Relaxed structures: P4/mbm V3B2(100) on R-3c InF3(01-12)

5 cells of V3B2(100) on 3 of InF3(01-12), with [010] along [01-1-1]; the film is strained by +1.6% and +0.8% in the plane and −0.3% along its normal. The learned potential PET-MAD placed the film on the substrate, for up to three pairs of terminations. DFT then relaxed up to 6 Å on each side of the interface, with the rest of the substrate held and the rest of the film rigid, and the same atoms of each slab alone.

The interface (40 B, 90 F, 30 In and 60 V atoms), relaxed in r2SCAN+rVV10:
220
Lattice="0 5.7461 0 -15.2481 0 0 0 0 43.2" pbc="T T F"
F -13.598 5.462 6.834
F -8.516 5.462 6.834
F -3.433 5.462 6.834
F -11.699 3.515 8.005
F -6.616 3.515 8.005
F -1.533 3.515 8.005
F -10.982 0.676 8.095
F -5.899 0.676 8.095
F -0.817 0.676 8.095
In -12.705 5.303 8.558
In -7.622 5.303 8.558
In -2.54 5.303 8.558
In -10.197 2.406 8.806
In -5.114 2.406 8.806
In -0.031 2.406 8.806
F -13.542 1.412 9.213
F -8.46 1.412 9.213
F -3.377 1.412 9.213
F -14.325 4.131 9.284
F -9.242 4.131 9.284
F -4.16 4.131 9.284
F -11.999 5.039 10.525
F -6.916 5.039 10.525
F -1.833 5.039 10.525
F -11.055 2.148 10.649
F -5.972 2.148 10.649
F -0.889 2.148 10.649
F -14.376 0.093 11.884
F -9.293 0.093 11.884
F -4.21 0.093 11.884
F -13.595 2.966 11.888
F -8.513 2.966 11.888
F -3.43 2.966 11.888
In -10.165 1.875 12.489
In -5.083 1.875 12.489
In 0 1.875 12.489
In -12.707 4.748 12.489
In -7.624 4.748 12.489
In -2.541 4.748 12.489
F -11.839 0.795 13.088
F -6.756 0.795 13.088
F -1.673 0.795 13.088
F -11.033 3.668 13.088
F -5.951 3.668 13.088
F -0.868 3.668 13.088
F -14.443 1.563 14.381
F -9.36 1.563 14.381
F -4.277 1.563 14.381
F -13.512 4.436 14.381
F -8.43 4.436 14.381
F -3.347 4.436 14.381
F -11.839 2.33 15.673
F -6.756 2.33 15.673
F -1.673 2.33 15.673
F -11.033 5.204 15.673
F -5.951 5.204 15.673
F -0.868 5.204 15.673
In -10.165 1.25 16.273
In -5.083 1.25 16.273
In 0 1.25 16.273
In -12.707 4.123 16.273
In -7.624 4.123 16.273
In -2.541 4.123 16.273
F -13.575 0.17 16.873
F -8.492 0.17 16.873
F -3.409 0.17 16.873
F -14.38 3.043 16.873
F -9.297 3.043 16.873
F -4.215 3.043 16.873
F -10.971 0.938 18.165
F -5.888 0.938 18.165
F -0.805 0.938 18.165
F -11.901 3.811 18.165
F -6.819 3.811 18.165
F -1.736 3.811 18.165
F -13.575 1.705 19.458
F -8.492 1.705 19.458
F -3.409 1.705 19.458
F -14.38 4.579 19.458
F -9.297 4.579 19.458
F -4.215 4.579 19.458
In -12.741 3.521 19.975
In -7.612 3.48 19.997
In -2.555 3.494 19.977
In -15.205 0.618 20.138
In -10.165 0.635 20.075
In -5.079 0.628 20.113
F -10.915 2.615 20.585
F -5.869 2.49 20.654
F -1.612 5.219 20.707
F -11.832 5.28 20.651
F -6.776 5.263 20.671
F -0.885 2.382 20.92
F -13.156 2.79 21.843
F -3.172 2.942 21.844
F -8.118 2.592 21.857
F -14.262 0.383 21.986
F -4.462 0.494 22.114
F -10.199 0.969 22.253
In -11.379 2.693 22.887
F -9.864 4.068 22.871
F -15.115 4.006 22.987
In -1.59 2.967 23.149
F -5.077 3.885 23.162
F -7.571 5.162 23.282
In -6.965 3.233 23.387
F -2.427 4.869 23.533
F -12.288 4.439 23.62
F -12.365 1.257 24.044
F -0.511 1.349 24.012
In -14.078 5.48 24.094
F -6.257 1.449 24.169
In -4.303 5.591 24.159
F -3.153 1.998 24.286
In -9.488 5.655 24.278
F -8.467 3.188 24.971
F -13.89 2.864 25.209
F -10.91 2.887 25.16
F -1.103 3.418 25.232
F -6.174 3.534 25.552
V -0.266 1.743 26.146
V -12.391 1.756 26.149
V -6.306 1.576 26.202
V -9.414 1.748 26.21
V -3.223 1.727 26.226
B -13.985 0.138 26.442
B -4.727 0.164 26.516
B -10.871 0.182 26.568
B -7.872 0.211 26.57
B -1.737 0.262 26.63
V -4.751 3.639 27.03
V -13.888 3.655 27.038
V -7.813 3.673 26.958
V -1.788 3.696 27.035
V -10.944 3.663 27.069
B -13.946 1.423 27.682
B -7.856 1.484 27.748
B -4.77 1.452 27.742
B -10.916 1.454 27.765
B -1.723 1.516 27.799
V -12.424 5.481 28.05
V -9.367 5.501 28.087
V -6.311 5.522 28.108
V -3.243 5.494 28.119
V -0.211 5.519 28.096
V -12.42 2.647 28.902
V -9.371 2.657 28.885
V -6.306 2.652 28.884
V -3.261 2.659 28.923
V -0.198 2.667 28.883
B -7.841 4.277 29.24
B -13.935 4.295 29.259
B -10.895 4.287 29.274
B -4.779 4.281 29.265
B -1.732 4.285 29.277
V -13.938 0.788 29.899
V -10.893 0.783 29.926
V -7.841 0.779 29.921
V -4.783 0.782 29.923
V -1.729 0.783 29.937
B -13.937 3.019 30.533
B -10.889 3.016 30.535
B -7.837 3.017 30.52
B -4.792 3.016 30.538
B -1.725 3.019 30.536
V -12.414 4.676 30.907
V -9.362 4.675 30.906
V -6.315 4.678 30.9
V -3.261 4.673 30.918
V -0.208 4.68 30.91
V -12.411 1.8 31.736
V -9.361 1.8 31.736
V -6.312 1.8 31.736
V -3.262 1.8 31.736
V -0.212 1.8 31.736
B -13.936 0.149 32.117
B -10.886 0.149 32.117
B -7.837 0.149 32.117
B -4.787 0.149 32.117
B -1.737 0.149 32.117
V -13.936 3.662 32.721
V -10.886 3.662 32.721
V -7.836 3.662 32.721
V -4.787 3.662 32.721
V -1.737 3.662 32.721
B -13.936 1.42 33.397
B -10.886 1.42 33.397
B -7.837 1.42 33.397
B -4.787 1.42 33.397
B -1.738 1.42 33.397
V -12.41 5.535 33.757
V -9.361 5.535 33.757
V -6.311 5.535 33.757
V -3.262 5.535 33.757
V -0.212 5.535 33.757
V -12.411 2.644 34.537
V -9.361 2.644 34.537
V -6.312 2.644 34.537
V -3.262 2.644 34.537
V -0.212 2.644 34.537
B -13.936 4.362 34.899
B -10.886 4.362 34.899
B -7.836 4.362 34.899
B -4.787 4.362 34.899
B -1.737 4.362 34.899
V -13.935 0.811 35.69
V -10.885 0.811 35.69
V -7.835 0.811 35.69
V -4.786 0.811 35.69
V -1.736 0.811 35.69
B -13.936 3.095 36.069
B -10.886 3.095 36.069
B -7.837 3.095 36.069
B -4.787 3.095 36.069
B -1.738 3.095 36.069
V -12.411 4.541 36.43
V -9.361 4.541 36.43
V -6.311 4.541 36.43
V -3.262 4.541 36.43
V -0.212 4.541 36.43

The strained slab of P4/mbm V3B2(100) alone (40 B and 60 V atoms), relaxed in r2SCAN+rVV10:
100
Lattice="0 5.7461 0 -15.2481 0 0 0 0 24" pbc="T T F"
V -12.402 1.683 6.887
V -9.353 1.683 6.887
V -6.303 1.683 6.887
V -3.253 1.683 6.887
V -0.204 1.683 6.887
B -13.927 0.233 7.247
B -10.877 0.233 7.247
B -7.828 0.233 7.247
B -4.778 0.233 7.247
B -1.729 0.233 7.247
V -13.927 3.662 7.639
V -10.877 3.662 7.638
V -7.828 3.662 7.638
V -4.778 3.662 7.638
V -1.729 3.662 7.638
B -13.927 1.486 8.438
B -10.877 1.486 8.438
B -7.828 1.486 8.438
B -4.778 1.486 8.438
B -1.729 1.486 8.438
V -12.402 5.481 8.768
V -9.353 5.481 8.768
V -6.303 5.481 8.768
V -3.253 5.481 8.768
V -0.204 5.481 8.768
V -12.402 2.642 9.57
V -9.353 2.642 9.57
V -6.303 2.642 9.57
V -3.253 2.642 9.57
V -0.204 2.642 9.57
B -13.927 4.262 9.93
B -10.877 4.262 9.93
B -7.828 4.262 9.93
B -4.778 4.262 9.93
B -1.729 4.262 9.93
V -13.927 0.763 10.588
V -10.877 0.763 10.588
V -7.828 0.763 10.588
V -4.778 0.763 10.588
V -1.729 0.763 10.588
B -13.927 3 11.201
B -10.877 3 11.201
B -7.828 3 11.201
B -4.778 3 11.201
B -1.729 3 11.201
V -12.402 4.659 11.583
V -9.353 4.659 11.583
V -6.303 4.659 11.583
V -3.253 4.659 11.583
V -0.204 4.659 11.583
V -12.402 1.78 12.409
V -9.353 1.78 12.409
V -6.303 1.78 12.409
V -3.253 1.78 12.409
V -0.204 1.78 12.409
B -13.927 0.13 12.79
B -10.878 0.13 12.79
B -7.828 0.13 12.79
B -4.778 0.13 12.79
B -1.729 0.13 12.79
V -13.927 3.643 13.393
V -10.877 3.643 13.393
V -7.828 3.643 13.393
V -4.778 3.643 13.393
V -1.729 3.643 13.393
B -13.928 1.401 14.069
B -10.878 1.401 14.069
B -7.828 1.401 14.069
B -4.779 1.401 14.069
B -1.729 1.401 14.069
V -12.402 5.515 14.429
V -9.352 5.515 14.429
V -6.303 5.515 14.429
V -3.253 5.515 14.429
V -0.203 5.515 14.429
V -12.402 2.625 15.209
V -9.353 2.625 15.209
V -6.303 2.625 15.209
V -3.253 2.625 15.209
V -0.204 2.625 15.209
B -13.927 4.343 15.572
B -10.877 4.343 15.572
B -7.828 4.343 15.572
B -4.778 4.343 15.572
B -1.728 4.343 15.572
V -13.926 0.792 16.363
V -10.877 0.792 16.363
V -7.827 0.792 16.363
V -4.777 0.792 16.363
V -1.728 0.792 16.363
B -13.927 3.075 16.741
B -10.878 3.075 16.741
B -7.828 3.075 16.741
B -4.779 3.075 16.741
B -1.729 3.075 16.741
V -12.402 4.522 17.102
V -9.352 4.522 17.102
V -6.303 4.522 17.102
V -3.253 4.522 17.102
V -0.204 4.522 17.102

The interface (40 B, 90 F, 30 In and 60 V atoms), relaxed in r2SCAN+rVV10:
220
Lattice="0 5.7461 0 -15.2481 0 0 0 0 43.2" pbc="T T F"
F -13.598 5.462 6.735
F -8.516 5.462 6.735
F -3.433 5.462 6.735
F -11.699 3.515 7.906
F -6.616 3.515 7.906
F -1.533 3.515 7.906
F -10.982 0.676 7.995
F -5.899 0.676 7.995
F -0.817 0.676 7.995
In -12.705 5.303 8.459
In -7.622 5.303 8.459
In -2.54 5.303 8.459
In -10.197 2.406 8.707
In -5.114 2.406 8.707
In -0.031 2.406 8.707
F -13.542 1.412 9.114
F -8.46 1.412 9.114
F -3.377 1.412 9.114
F -14.325 4.131 9.185
F -9.242 4.131 9.185
F -4.16 4.131 9.185
F -11.999 5.039 10.426
F -6.916 5.039 10.426
F -1.833 5.039 10.426
F -11.055 2.148 10.55
F -5.972 2.148 10.55
F -0.889 2.148 10.55
F -14.376 0.093 11.784
F -9.293 0.093 11.784
F -4.21 0.093 11.784
F -13.595 2.966 11.789
F -8.513 2.966 11.789
F -3.43 2.966 11.789
In -10.165 1.875 12.389
In -5.083 1.875 12.389
In 0 1.875 12.389
In -12.707 4.748 12.389
In -7.624 4.748 12.389
In -2.541 4.748 12.389
F -11.839 0.795 12.989
F -6.756 0.795 12.989
F -1.673 0.795 12.989
F -11.033 3.668 12.989
F -5.951 3.668 12.989
F -0.868 3.668 12.989
F -14.443 1.563 14.282
F -9.36 1.563 14.282
F -4.277 1.563 14.282
F -13.512 4.436 14.282
F -8.43 4.436 14.282
F -3.347 4.436 14.282
F -11.839 2.33 15.574
F -6.756 2.33 15.574
F -1.673 2.33 15.574
F -11.033 5.204 15.574
F -5.951 5.204 15.574
F -0.868 5.204 15.574
In -10.165 1.25 16.174
In -5.083 1.25 16.174
In 0 1.25 16.174
In -12.707 4.123 16.174
In -7.624 4.123 16.174
In -2.541 4.123 16.174
F -13.575 0.17 16.774
F -8.492 0.17 16.774
F -3.409 0.17 16.774
F -14.38 3.043 16.774
F -9.297 3.043 16.774
F -4.215 3.043 16.774
F -10.971 0.938 18.066
F -5.888 0.938 18.066
F -0.805 0.938 18.066
F -11.901 3.811 18.066
F -6.819 3.811 18.066
F -1.736 3.811 18.066
F -13.575 1.705 19.359
F -8.492 1.705 19.359
F -3.409 1.705 19.359
F -14.38 4.579 19.359
F -9.297 4.579 19.359
F -4.215 4.579 19.359
In -12.701 3.512 19.897
In -7.627 3.501 19.906
In -2.542 3.503 19.882
In -10.143 0.606 19.991
In -5.061 0.614 20.008
In -15.191 0.62 20.075
F -1.619 5.243 20.543
F -11.863 5.304 20.46
F -6.742 5.271 20.489
F -11.153 2.312 20.595
F -6.058 2.335 20.618
F -1 2.337 20.742
F -13.569 3.141 21.719
F -8.384 3.344 21.827
F -3.309 3.289 21.776
F -4.213 0.434 21.913
F -9.384 0.469 21.924
F -14.413 0.469 22.033
F -10.943 3.733 22.676
F -5.563 3.657 22.854
F -6.691 0.661 22.994
F -0.31 3.914 23.036
F -11.845 0.512 23.062
F -1.457 0.835 23.165
In -12.387 2.432 23.211
In -1.988 2.765 23.222
In -7.201 2.577 23.317
In -10.016 5.356 23.867
In -4.842 5.529 23.907
In -15.08 5.702 24.223
F -2.488 4.524 24.28
F -14.033 1.965 24.461
F -8.888 2.445 24.48
F -12.965 4.155 24.511
F -3.533 2.23 24.607
F -7.218 4.283 24.743
F -11.265 2.214 25.065
F -6.331 2.086 25.289
F -1.09 2.638 25.302
V -14.54 3.46 26.066
V -2.928 3.732 26.073
V -11.825 3.827 26.11
V -8.751 3.834 26.06
V -5.559 3.837 26.06
B -14.862 5.676 26.714
B -11.762 0.023 26.948
B -2.588 0.03 26.95
B -8.702 0.085 26.944
B -5.683 5.728 26.972
V -10.233 1.738 27.138
V -13.303 1.734 27.224
V -7.208 1.709 27.171
V -4.083 1.727 27.197
V -1.104 1.693 27.18
V -13.292 4.583 27.936
V -10.224 4.612 27.95
V -1.101 4.592 27.928
V -7.209 4.604 27.969
V -4.133 4.603 27.981
B -8.718 2.962 28.246
B -14.833 2.953 28.264
B -11.751 2.978 28.275
B -5.659 2.974 28.263
B -2.619 2.965 28.272
V -14.824 0.742 28.899
V -11.748 0.775 28.94
V -5.67 0.776 28.936
V -8.725 0.769 28.988
V -2.611 0.768 28.975
B -14.817 4.242 29.564
B -8.717 4.247 29.589
B -5.67 4.249 29.597
B -2.601 4.246 29.587
B -11.764 4.252 29.594
V -13.294 2.596 29.962
V -10.234 2.606 29.967
V -7.196 2.603 29.964
V -4.136 2.602 29.976
V -1.089 2.589 29.97
V -13.289 5.466 30.761
V -10.237 5.465 30.773
V -7.191 5.465 30.771
V -4.141 5.467 30.774
V -1.087 5.46 30.766
B -14.812 1.372 31.134
B -11.766 1.377 31.145
B -5.663 1.377 31.147
B -8.715 1.381 31.16
B -2.614 1.379 31.157
V -14.813 3.604 31.785
V -11.764 3.604 31.785
V -8.714 3.604 31.785
V -5.664 3.604 31.785
V -2.615 3.604 31.785
B -14.813 0.092 32.399
B -11.764 0.092 32.399
B -8.714 0.092 32.399
B -5.665 0.092 32.399
B -2.615 0.092 32.399
V -13.289 1.765 32.789
V -10.239 1.765 32.789
V -7.189 1.765 32.789
V -4.14 1.765 32.789
V -1.09 1.765 32.789
V -13.288 4.611 33.581
V -10.239 4.611 33.581
V -7.189 4.611 33.581
V -4.139 4.611 33.581
V -1.09 4.611 33.581
B -14.814 2.968 34.03
B -11.765 2.968 34.03
B -8.715 2.968 34.03
B -5.666 2.968 34.03
B -2.616 2.968 34.03
V -14.813 0.736 34.557
V -11.764 0.736 34.557
V -8.714 0.736 34.557
V -5.664 0.736 34.557
V -2.615 0.736 34.557
B -14.813 4.296 35.256
B -11.763 4.296 35.256
B -8.713 4.296 35.256
B -5.664 4.296 35.256
B -2.614 4.296 35.256
V -13.29 2.618 35.669
V -10.241 2.618 35.669
V -7.191 2.618 35.669
V -4.142 2.618 35.669
V -1.092 2.618 35.669
V -13.29 5.593 36.355
V -10.24 5.593 36.355
V -7.19 5.593 36.355
V -4.141 5.593 36.355
V -1.091 5.593 36.355
B -14.813 1.321 36.575
B -11.764 1.321 36.575
B -8.714 1.321 36.575
B -5.665 1.321 36.575
B -2.615 1.321 36.575

The strained slab of P4/mbm V3B2(100) alone (40 B and 60 V atoms), relaxed in r2SCAN+rVV10:
100
Lattice="0 5.7461 0 -15.2481 0 0 0 0 24" pbc="T T F"
V -14.675 3.801 6.804
V -11.626 3.801 6.804
V -8.576 3.801 6.804
V -5.526 3.801 6.804
V -2.477 3.801 6.804
B -14.676 0.165 7.476
B -11.626 0.165 7.476
B -8.576 0.165 7.476
B -5.527 0.165 7.476
B -2.477 0.165 7.476
V -13.151 1.808 7.762
V -10.101 1.808 7.762
V -7.051 1.808 7.762
V -4.002 1.808 7.762
V -0.952 1.808 7.762
V -13.151 4.676 8.522
V -10.101 4.676 8.522
V -7.051 4.676 8.522
V -4.002 4.676 8.522
V -0.952 4.676 8.522
B -14.675 3.041 8.908
B -11.626 3.041 8.908
B -8.576 3.041 8.908
B -5.527 3.041 8.908
B -2.477 3.041 8.908
V -14.676 0.845 9.565
V -11.626 0.845 9.565
V -8.576 0.845 9.565
V -5.527 0.845 9.565
V -2.477 0.845 9.565
B -14.675 4.33 10.198
B -11.626 4.33 10.198
B -8.576 4.33 10.198
B -5.527 4.33 10.198
B -2.477 4.33 10.198
V -13.151 2.682 10.579
V -10.101 2.682 10.579
V -7.051 2.682 10.579
V -4.002 2.682 10.579
V -0.952 2.682 10.579
V -13.151 5.545 11.373
V -10.101 5.545 11.373
V -7.051 5.545 11.373
V -4.002 5.545 11.373
V -0.952 5.545 11.373
B -14.675 1.458 11.76
B -11.626 1.458 11.76
B -8.576 1.458 11.76
B -5.527 1.458 11.76
B -2.477 1.458 11.76
V -14.675 3.686 12.398
V -11.626 3.686 12.398
V -8.576 3.686 12.398
V -5.527 3.686 12.398
V -2.477 3.686 12.398
B -14.676 0.173 13.011
B -11.626 0.173 13.011
B -8.576 0.173 13.011
B -5.527 0.173 13.011
B -2.477 0.173 13.011
V -13.151 1.846 13.401
V -10.101 1.846 13.401
V -7.052 1.846 13.401
V -4.002 1.846 13.401
V -0.952 1.846 13.401
V -13.15 4.692 14.194
V -10.101 4.692 14.194
V -7.051 4.692 14.194
V -4.002 4.692 14.194
V -0.952 4.692 14.194
B -14.677 3.049 14.643
B -11.627 3.049 14.643
B -8.577 3.049 14.643
B -5.528 3.049 14.643
B -2.478 3.049 14.643
V -14.675 0.817 15.17
V -11.626 0.817 15.17
V -8.576 0.817 15.17
V -5.527 0.817 15.17
V -2.477 0.817 15.17
B -14.675 4.378 15.869
B -11.625 4.378 15.869
B -8.576 4.378 15.869
B -5.526 4.378 15.869
B -2.476 4.378 15.869
V -13.153 2.699 16.281
V -10.103 2.699 16.281
V -7.053 2.699 16.281
V -4.004 2.699 16.281
V -0.954 2.699 16.281
V -13.152 5.675 16.967
V -10.102 5.675 16.967
V -7.053 5.675 16.967
V -4.003 5.675 16.967
V -0.953 5.675 16.967
B -14.676 1.402 17.187
B -11.626 1.402 17.187
B -8.576 1.402 17.187
B -5.527 1.402 17.187
B -2.477 1.402 17.187

The interface (40 B, 90 F, 30 In and 60 V atoms), relaxed in r2SCAN+rVV10:
220
Lattice="0 5.7461 0 -15.2481 0 0 0 0 43.2" pbc="T T F"
F -13.598 5.462 6.634
F -8.516 5.462 6.634
F -3.433 5.462 6.634
F -11.699 3.515 7.806
F -6.616 3.515 7.806
F -1.533 3.515 7.806
F -10.982 0.676 7.895
F -5.899 0.676 7.895
F -0.817 0.676 7.895
In -12.705 5.303 8.358
In -7.622 5.303 8.358
In -2.54 5.303 8.358
In -10.197 2.406 8.606
In -5.114 2.406 8.606
In -0.031 2.406 8.606
F -13.542 1.412 9.013
F -8.46 1.412 9.013
F -3.377 1.412 9.013
F -14.325 4.131 9.085
F -9.242 4.131 9.085
F -4.16 4.131 9.085
F -11.999 5.039 10.325
F -6.916 5.039 10.325
F -1.833 5.039 10.325
F -11.055 2.148 10.45
F -5.972 2.148 10.45
F -0.889 2.148 10.45
F -14.376 0.093 11.684
F -9.293 0.093 11.684
F -4.21 0.093 11.684
F -13.595 2.966 11.688
F -8.513 2.966 11.688
F -3.43 2.966 11.688
In -10.165 1.875 12.289
In -5.083 1.875 12.289
In 0 1.875 12.289
In -12.707 4.748 12.289
In -7.624 4.748 12.289
In -2.541 4.748 12.289
F -11.839 0.795 12.889
F -6.756 0.795 12.889
F -1.673 0.795 12.889
F -11.033 3.668 12.889
F -5.951 3.668 12.889
F -0.868 3.668 12.889
F -14.443 1.563 14.181
F -9.36 1.563 14.181
F -4.277 1.563 14.181
F -13.512 4.436 14.181
F -8.43 4.436 14.181
F -3.347 4.436 14.181
F -11.839 2.33 15.474
F -6.756 2.33 15.474
F -1.673 2.33 15.474
F -11.033 5.204 15.474
F -5.951 5.204 15.474
F -0.868 5.204 15.474
In -10.165 1.25 16.073
In -5.083 1.25 16.073
In 0 1.25 16.073
In -12.707 4.123 16.073
In -7.624 4.123 16.073
In -2.541 4.123 16.073
F -13.575 0.17 16.673
F -8.492 0.17 16.673
F -3.409 0.17 16.673
F -14.38 3.043 16.673
F -9.297 3.043 16.673
F -4.215 3.043 16.673
F -10.971 0.938 17.966
F -5.888 0.938 17.966
F -0.805 0.938 17.966
F -11.901 3.811 17.966
F -6.819 3.811 17.966
F -1.736 3.811 17.966
F -13.575 1.705 19.258
F -8.492 1.705 19.258
F -3.409 1.705 19.258
F -14.38 4.579 19.258
F -9.297 4.579 19.258
F -4.215 4.579 19.258
In -12.713 3.5 19.767
In -7.619 3.499 19.801
In -2.538 3.496 19.822
In -15.236 0.623 19.9
In -10.143 0.625 19.934
In -5.07 0.624 19.905
F -11.062 2.427 20.449
F -6.752 5.277 20.444
F -1.687 5.288 20.443
F -5.961 2.416 20.455
F -0.878 2.42 20.454
F -11.805 5.238 20.474
F -8.43 3.02 21.631
F -13.594 3.124 21.57
F -3.18 3.052 21.742
F -14.416 0.474 21.785
F -9.368 0.339 21.852
F -4.397 0.442 21.892
F -0.369 4.132 22.841
F -11.438 1.28 22.857
F -5.745 4.005 22.903
F -10.529 3.888 22.957
F -1.242 1.164 23.246
In -12.368 3.034 23.172
F -6.574 1.197 23.361
In -7.49 3.013 23.42
In -1.985 3.043 23.424
F -12.848 4.989 23.47
F -2.95 4.808 23.782
In -14.788 0.013 23.873
F -8.222 4.858 23.868
In -10.171 5.721 23.886
In -4.907 5.655 23.88
F -13.74 1.885 24.189
F -9.145 2.165 24.528
F -3.52 2.237 24.631
F -0.69 3.039 25.204
F -6.502 3.085 25.3
F -12.165 3.244 25.311
B -11.018 0.034 26.122
B -14.185 5.679 26.173
B -4.98 5.682 26.179
B -7.975 5.701 26.313
B -1.957 5.701 26.289
V -9.46 1.494 26.417
V -3.425 1.477 26.435
V -12.611 1.581 26.362
V -6.498 1.474 26.497
V -0.479 1.466 26.473
V -12.569 4.322 27.117
V -0.455 4.29 27.132
V -6.503 4.305 27.159
V -9.507 4.41 27.221
V -3.452 4.386 27.215
B -14.118 2.684 27.608
B -11.004 2.689 27.627
B -4.932 2.686 27.646
B -8.038 2.697 27.651
B -1.975 2.678 27.654
V -14.126 0.493 28.21
V -11.076 0.5 28.21
V -4.974 0.489 28.248
V -8.008 0.517 28.318
V -1.916 0.499 28.314
B -14.116 4.014 28.779
B -11.065 4.017 28.801
B -8.011 4.018 28.837
B -4.97 4.007 28.829
B -1.929 4.008 28.829
V -12.583 2.36 29.22
V -0.39 2.355 29.245
V -9.544 2.367 29.263
V -6.484 2.359 29.263
V -3.45 2.362 29.275
V -12.592 5.204 30.014
V -9.547 5.211 30.045
V -6.489 5.202 30.043
V -3.446 5.207 30.048
V -0.388 5.195 30.029
B -14.112 1.127 30.425
B -11.071 1.128 30.428
B -4.969 1.128 30.444
B -8.016 1.139 30.464
B -1.914 1.136 30.46
V -14.111 3.375 31.049
V -11.072 3.378 31.057
V -8.015 3.379 31.069
V -4.97 3.376 31.071
V -1.913 3.378 31.067
B -14.117 5.597 31.695
B -11.067 5.597 31.695
B -8.017 5.597 31.695
B -4.968 5.597 31.695
B -1.918 5.597 31.695
V -12.591 1.511 32.072
V -9.542 1.511 32.072
V -6.492 1.511 32.072
V -3.442 1.511 32.072
V -0.393 1.511 32.072
V -12.591 4.381 32.877
V -9.541 4.381 32.877
V -6.492 4.381 32.877
V -3.442 4.381 32.877
V -0.392 4.381 32.877
B -14.117 2.735 33.266
B -11.067 2.735 33.266
B -8.017 2.735 33.266
B -4.968 2.735 33.266
B -1.918 2.735 33.266
V -14.116 0.483 33.886
V -11.066 0.483 33.886
V -8.017 0.483 33.886
V -4.967 0.483 33.886
V -1.917 0.483 33.886
B -14.117 4.041 34.566
B -11.067 4.041 34.566
B -8.018 4.041 34.566
B -4.968 4.041 34.566
B -1.918 4.041 34.566
V -12.592 2.402 34.933
V -9.542 2.402 34.933
V -6.492 2.402 34.933
V -3.443 2.402 34.933
V -0.393 2.402 34.933
V -12.592 5.266 35.674
V -9.543 5.266 35.674
V -6.493 5.266 35.674
V -3.444 5.266 35.674
V -0.394 5.266 35.674
B -14.118 1.129 35.966
B -11.068 1.129 35.966
B -8.018 1.129 35.966
B -4.969 1.129 35.966
B -1.919 1.129 35.966
V -14.116 3.173 36.646
V -11.066 3.173 36.646
V -8.017 3.173 36.646
V -4.967 3.173 36.646
V -1.918 3.173 36.646

The strained slab of P4/mbm V3B2(100) alone (40 B and 60 V atoms), relaxed in r2SCAN+rVV10:
100
Lattice="0 5.7461 0 -15.2481 0 0 0 0 24" pbc="T T F"
B -14.104 5.644 6.778
B -11.054 5.644 6.778
B -8.005 5.644 6.778
B -4.955 5.644 6.778
B -1.905 5.644 6.778
V -12.579 1.377 7.034
V -9.53 1.377 7.034
V -6.48 1.377 7.034
V -3.43 1.377 7.034
V -0.381 1.377 7.034
V -12.579 4.371 7.714
V -9.53 4.371 7.714
V -6.48 4.371 7.714
V -3.43 4.371 7.714
V -0.381 4.371 7.714
B -14.104 2.689 8.122
B -11.054 2.689 8.122
B -8.005 2.689 8.122
B -4.955 2.689 8.122
B -1.905 2.689 8.122
V -14.104 0.51 8.817
V -11.054 0.51 8.817
V -8.005 0.51 8.817
V -4.955 0.51 8.817
V -1.905 0.51 8.817
B -14.104 4.006 9.345
B -11.054 4.006 9.345
B -8.005 4.006 9.345
B -4.955 4.006 9.345
B -1.905 4.006 9.345
V -12.579 2.37 9.798
V -9.529 2.37 9.798
V -6.48 2.37 9.798
V -3.43 2.37 9.798
V -0.381 2.37 9.798
V -12.579 5.207 10.583
V -9.529 5.207 10.583
V -6.48 5.207 10.583
V -3.43 5.207 10.583
V -0.381 5.207 10.583
B -14.104 1.141 10.991
B -11.054 1.141 10.991
B -8.005 1.141 10.991
B -4.955 1.141 10.991
B -1.905 1.141 10.991
V -14.104 3.384 11.602
V -11.054 3.384 11.602
V -8.005 3.384 11.602
V -4.955 3.384 11.602
V -1.905 3.384 11.602
B -14.104 5.603 12.237
B -11.055 5.603 12.237
B -8.005 5.603 12.237
B -4.955 5.603 12.237
B -1.906 5.603 12.237
V -12.579 1.517 12.614
V -9.529 1.517 12.614
V -6.48 1.517 12.614
V -3.43 1.517 12.614
V -0.38 1.517 12.614
V -12.579 4.388 13.419
V -9.529 4.388 13.419
V -6.479 4.388 13.419
V -3.43 4.388 13.419
V -0.38 4.388 13.419
B -14.104 2.741 13.808
B -11.055 2.741 13.808
B -8.005 2.741 13.808
B -4.955 2.741 13.808
B -1.906 2.741 13.808
V -14.104 0.49 14.428
V -11.054 0.49 14.428
V -8.004 0.49 14.428
V -4.955 0.49 14.428
V -1.905 0.49 14.428
B -14.104 4.047 15.108
B -11.055 4.047 15.108
B -8.005 4.047 15.108
B -4.956 4.047 15.108
B -1.906 4.047 15.108
V -12.579 2.408 15.475
V -9.53 2.408 15.475
V -6.48 2.408 15.475
V -3.43 2.408 15.475
V -0.381 2.408 15.475
V -12.58 5.272 16.216
V -9.53 5.272 16.216
V -6.481 5.272 16.216
V -3.431 5.272 16.216
V -0.382 5.272 16.216
B -14.105 1.136 16.508
B -11.056 1.136 16.508
B -8.006 1.136 16.508
B -4.956 1.136 16.508
B -1.907 1.136 16.508
V -14.104 3.179 17.188
V -11.054 3.179 17.188
V -8.005 3.179 17.188
V -4.955 3.179 17.188
V -1.905 3.179 17.188
